Relaxed structures from a DFT study of Al on Hf's site in a stack of orthorhombic Hf0.5Zr0.5O2 between TiN(111) electrodes with 5.6 more O per nm²

They can include metastable forms and reference structures, such as a clean host or a free molecule. Learned potentials proposed many of the starting structures, and made any amorphous part.

A periodic cell (AlHf35N60O162Ti80Zr36), relaxed in r2SCAN:
374
Lattice="15.1531 0 0 0 10.5307 0 -0.4786 1.3889 25.1728" pbc="T T T"
Ti 1.691 2.483 0.031
Ti 7.672 2.519 0.011
Ti 4.647 2.562 0.01
Ti 9.151 5.08 0.031
Ti 12.266 5.241 0.013
Ti 1.664 7.762 0.043
Ti 4.631 7.834 0.005
Ti 7.709 7.794 0.005
Ti 10.709 7.814 0.024
Ti 9.164 10.341 0.036
Ti 3.147 10.367 0.045
Ti 3.188 5.122 0.066
N 12.223 3.451 1.003
N 1.643 0.763 1.133
N 4.66 0.783 1.116
N 7.671 0.772 1.127
N 10.694 0.77 1.095
N 13.75 0.835 1.052
N 0.157 3.429 1.078
N 6.168 3.429 1.112
N 1.627 6.021 1.119
N 7.674 6.041 1.123
N 10.718 6.014 1.072
N 4.666 6.071 1.138
N 13.757 6.083 1.11
N 0.109 8.696 1.079
N 6.175 8.692 1.103
N 12.244 8.714 1.085
N 3.161 3.393 1.162
N 9.167 3.372 1.161
N 9.197 8.639 1.156
N 3.147 8.656 1.163
Ti 13.76 4.308 2.247
Ti 9.196 1.649 2.294
Ti 0.099 1.66 2.279
Ti 3.139 1.654 2.306
Ti 6.166 1.663 2.306
Ti 12.249 1.692 2.254
Ti 1.634 4.292 2.293
Ti 4.673 4.29 2.323
Ti 7.668 4.279 2.322
Ti 10.704 4.278 2.274
Ti 0.094 6.931 2.293
Ti 3.167 6.934 2.322
Ti 6.168 6.928 2.304
Ti 9.201 6.926 2.3
Ti 12.249 6.949 2.296
Ti 4.661 9.549 2.314
Ti 7.683 9.544 2.323
Ti 1.634 9.561 2.293
Ti 10.708 9.558 2.286
Ti 13.747 9.591 2.267
N 1.62 2.543 3.536
N 10.717 2.544 3.523
N 13.746 2.558 3.506
N 0.103 5.179 3.526
N 9.197 5.163 3.548
N 12.236 5.182 3.516
N 1.615 7.807 3.537
N 10.723 7.808 3.539
N 13.749 7.821 3.524
N 0.104 10.446 3.526
N 12.235 10.457 3.514
N 4.658 2.525 3.562
N 7.676 2.52 3.561
N 3.143 5.173 3.554
N 6.168 5.16 3.567
N 4.665 7.799 3.57
N 7.686 7.793 3.567
N 3.145 10.435 3.553
N 6.169 10.421 3.564
N 9.192 10.424 3.553
Ti 1.609 0.798 4.787
Ti 4.662 0.765 4.813
Ti 7.681 0.767 4.818
Ti 10.713 0.793 4.779
Ti 13.746 0.796 4.751
Ti 0.095 3.431 4.774
Ti 3.138 3.414 4.792
Ti 6.165 3.385 4.819
Ti 9.19 3.414 4.785
Ti 12.241 3.437 4.758
Ti 4.66 6.037 4.811
Ti 7.677 6.037 4.809
Ti 13.748 6.048 4.782
Ti 1.611 6.058 4.787
Ti 10.709 6.052 4.787
Ti 0.097 8.697 4.778
Ti 3.133 8.681 4.793
Ti 6.175 8.655 4.827
Ti 9.201 8.675 4.804
Ti 12.246 8.7 4.77
N 12.221 1.704 5.945
N 1.614 4.317 5.949
N 12.232 6.959 5.944
N 6.157 1.604 6.032
N 9.187 1.647 5.951
N 0.114 1.67 5.961
N 3.138 1.683 5.957
N 4.637 4.275 5.985
N 7.679 4.251 6.01
N 10.72 4.338 5.96
N 13.731 4.3 5.98
N 0.113 6.939 5.976
N 6.161 6.874 6.024
N 9.216 6.93 5.973
N 3.14 6.951 5.962
N 4.638 9.54 5.983
N 7.706 9.515 6.041
N 1.611 9.586 5.955
N 10.718 9.604 5.952
N 13.742 9.57 5.967
Ti 13.759 2.533 7.036
Ti 1.66 2.58 7.045
Ti 10.636 2.59 6.993
Ti 3.108 5.21 7.048
Ti 12.212 5.242 7.046
Ti 1.665 7.841 7.045
Ti 10.736 7.866 7.036
Ti 3.114 10.473 7.048
Ti 12.217 10.478 7.023
Ti 7.689 2.468 7.106
Ti 4.63 2.554 7.09
Ti 6.16 5.082 7.112
Ti 0.108 5.183 7.064
Ti 9.192 5.195 7.081
Ti 7.684 7.703 7.116
Ti 4.645 7.825 7.093
Ti 13.738 7.805 7.072
Ti 6.164 10.333 7.121
Ti 0.107 10.458 7.057
Ti 9.222 10.476 7.102
O 1.576 0.857 8.326
O 10.769 0.971 8.316
O 9.207 3.446 8.346
O 3.138 3.491 8.291
O 1.593 6.112 8.326
O 10.738 6.155 8.277
O 3.135 8.758 8.287
O 12.275 8.77 8.323
O 12.262 3.272 8.407
O 6.244 8.471 8.449
O 4.532 0.619 8.528
O 7.585 0.621 8.495
O 13.892 0.817 8.532
O 6.242 3.202 8.457
O -0.064 3.421 8.532
O 4.537 5.89 8.534
O 7.523 5.91 8.48
O 13.934 6.061 8.528
O 9.312 8.561 8.491
O -0.064 8.705 8.549
Al 11.557 1.941 9.552
Hf 0.49 1.785 9.814
Hf 13.487 4.428 9.811
Hf 0.495 7.045 9.809
Hf 13.488 9.644 9.791
Hf 5.86 1.561 9.869
Hf 5.913 6.812 9.854
Hf 8.155 9.553 9.947
Hf 8.166 4.147 9.961
Hf 3.338 4.582 10.028
Hf 10.64 7.192 10.033
Hf 3.338 9.834 10.031
O 12.128 0.601 10.617
O 12.107 5.767 10.623
O 1.853 3.174 10.657
O 9.283 5.788 10.684
O 1.862 8.437 10.656
O 4.63 3.135 10.79
O 11.978 3.178 10.816
O 4.626 8.393 10.784
O 12.066 8.536 10.85
O 6.608 10.414 10.826
O 1.937 0.629 10.866
O 7.288 2.514 10.858
O 6.691 5.16 10.858
O 1.942 5.898 10.868
O 7.273 7.85 10.888
O 9.28 10.969 10.956
O 14.599 5.796 11.136
O 14.604 11.055 11.13
O 14.512 3.189 11.161
O 14.541 8.426 11.168
O 9.516 8.577 11.204
O 4.446 0.681 11.274
O 4.479 5.936 11.259
O 9.41 3.437 11.475
Zr 3.099 2.112 12.102
Zr 10.89 4.659 12.114
Zr 3.118 7.377 12.096
Zr 10.862 10.057 12.076
Zr 13.065 1.908 12.194
Zr 0.943 4.552 12.191
Zr 13.065 7.202 12.196
Zr 0.937 9.815 12.182
O 10.696 6.772 12.293
Zr 8.557 1.722 12.392
Zr 5.511 4.339 12.417
Zr 8.486 7.012 12.385
Zr 5.492 9.613 12.421
O 6.909 3.119 13.427
O 11.889 3.206 13.408
O 12.461 5.641 13.401
O 7.121 5.749 13.391
O 2.166 5.846 13.443
O 6.923 8.374 13.403
O 11.933 8.503 13.442
O 12.372 10.94 13.408
O 7.074 11.003 13.389
O 1.682 3.059 13.454
O 1.691 8.33 13.452
O 2.148 11.107 13.45
O 4.35 2.669 13.698
O 4.362 7.933 13.702
O 9.747 5.167 13.845
O 9.706 10.467 13.793
O 14.233 2.435 13.919
O -0.145 5.058 13.944
O 14.249 7.699 13.89
O -0.189 10.344 13.908
O 4.75 5.239 14.094
O 9.202 7.815 14.136
O 4.729 10.509 14.107
O 9.217 2.526 14.194
Hf 10.936 1.576 14.614
Hf 10.956 6.859 14.574
Hf 0.753 1.555 14.723
Hf 5.887 1.625 14.694
Hf 3.065 4.235 14.668
Hf 8.14 4.233 14.716
Hf 13.297 4.192 14.691
Hf 0.766 6.826 14.715
Hf 5.893 6.886 14.705
Hf 3.057 9.501 14.675
Hf 8.127 9.525 14.703
Hf 13.281 9.473 14.696
O 11.883 2.973 15.904
O 12.232 5.611 15.868
O 11.875 8.233 15.915
O 12.234 10.858 15.922
O 1.785 2.949 15.969
O 6.798 3.012 15.986
O 2.136 5.588 15.978
O 7.175 5.644 15.952
O 1.789 8.213 15.974
O 6.81 8.283 15.976
O 2.121 10.848 15.99
O 7.179 10.92 15.953
O 9.882 1.083 16.445
O 4.141 3.714 16.421
O 9.879 6.365 16.385
O 4.145 8.978 16.422
O -0.262 1.035 16.474
O 4.823 1.131 16.498
O 14.259 3.683 16.48
O 9.143 3.762 16.518
O -0.25 6.306 16.461
O 4.827 6.398 16.486
O 14.28 8.947 16.454
O 9.154 9.034 16.495
Zr 13.213 1.926 17.212
Zr 8.224 1.96 17.231
Zr 10.859 4.593 17.16
Zr 8.243 7.219 17.23
Zr 13.23 7.207 17.188
Zr 10.845 9.846 17.216
Zr 5.792 9.864 17.241
Zr 3.154 1.951 17.285
Zr 0.763 4.566 17.268
Zr 5.788 4.595 17.253
Zr 3.163 7.216 17.276
Zr 0.754 9.836 17.299
O 12.225 5.844 18.423
O 11.844 3.207 18.463
O 7.168 5.894 18.518
O 11.872 8.473 18.473
O 7.174 11.147 18.517
O 12.219 11.115 18.524
O 1.781 3.257 18.58
O 6.823 3.265 18.571
O 2.112 5.884 18.568
O 1.8 8.524 18.583
O 6.81 8.526 18.572
O 2.1 11.164 18.589
O 14.266 2.523 18.947
O 9.827 5.178 18.902
O 14.272 7.832 18.94
O 9.201 2.53 19.003
O 4.169 2.584 19.034
O -0.285 5.184 18.987
O 4.742 5.204 18.986
O 4.178 7.847 19.026
O 9.221 7.816 18.972
O -0.276 10.436 19.043
O 9.836 10.425 18.993
O 4.748 10.472 18.982
Hf 13.178 4.262 19.695
Hf 10.913 6.897 19.715
Hf 10.866 1.649 19.76
Hf 0.718 1.667 19.822
Hf 5.843 1.661 19.762
Hf 3.112 4.296 19.836
Hf 8.229 4.297 19.78
Hf 0.719 6.922 19.77
Hf 5.844 6.923 19.769
Hf 8.194 9.533 19.792
Hf 13.185 9.518 19.759
Hf 3.15 9.556 19.833
O 12.196 5.601 20.938
O 11.85 2.977 21.036
O 11.827 8.247 21.032
O 7.126 5.576 21.073
O 7.134 10.854 21.07
O 12.214 10.922 21.128
O 1.71 2.98 21.172
O 6.77 2.982 21.181
O 2.094 5.626 21.172
O 6.811 8.217 21.201
O 1.697 8.252 21.175
O 2.136 10.873 21.179
O 14.218 3.63 21.348
O 9.73 6.253 21.291
O -0.327 6.342 21.414
O 4.754 6.283 21.413
O 14.169 8.958 21.432
O 9.76 11.528 21.408
O 4.771 11.552 21.42
O 4.13 3.644 21.546
O 9.228 3.625 21.45
O 4.141 8.881 21.548
O 9.221 8.883 21.482
O -0.299 11.542 21.527
Zr 8.212 1.926 22.23
Zr 10.829 9.811 22.223
Zr 3.169 1.923 22.264
Zr 13.276 2.052 22.338
Zr 10.852 4.671 22.283
Zr 3.157 7.122 22.3
Zr 8.236 7.086 22.279
Zr 0.612 9.79 22.26
Zr 0.476 4.688 22.353
Zr 5.707 4.671 22.379
Zr 5.709 9.918 22.384
Zr 13.266 7.228 22.5
O 11.704 6.245 23.312
O 14.046 5.452 23.598
O 11.813 3.181 23.73
O 11.818 8.751 23.734
O -0.324 2.991 23.827
O 9.548 5.311 23.786
O 7.003 5.808 23.761
O -0.291 8.374 23.82
O 7.149 10.998 23.775
O 5.687 3.18 23.9
O 1.413 5.669 23.933
O 4.192 5.708 23.854
O 5.686 8.465 23.92
O 1.185 10.883 23.94
O 4.191 10.958 23.857
O 13.28 11.14 23.882
O 8.624 2.847 23.996
O 2.696 2.958 23.973
O 8.684 8.178 23.983
O 2.681 8.26 23.961
O 10.193 10.88 23.958
Ti 13.355 3.991 25.074
Ti -0.379 6.595 25.103
Ti 13.277 9.218 25.108
Ti -0.329 11.868 25.146
Ti 11.741 11.858 25.15
Ti 10.147 3.905 25.162
Ti 5.656 6.586 25.164
Ti 5.686 11.847 25.153
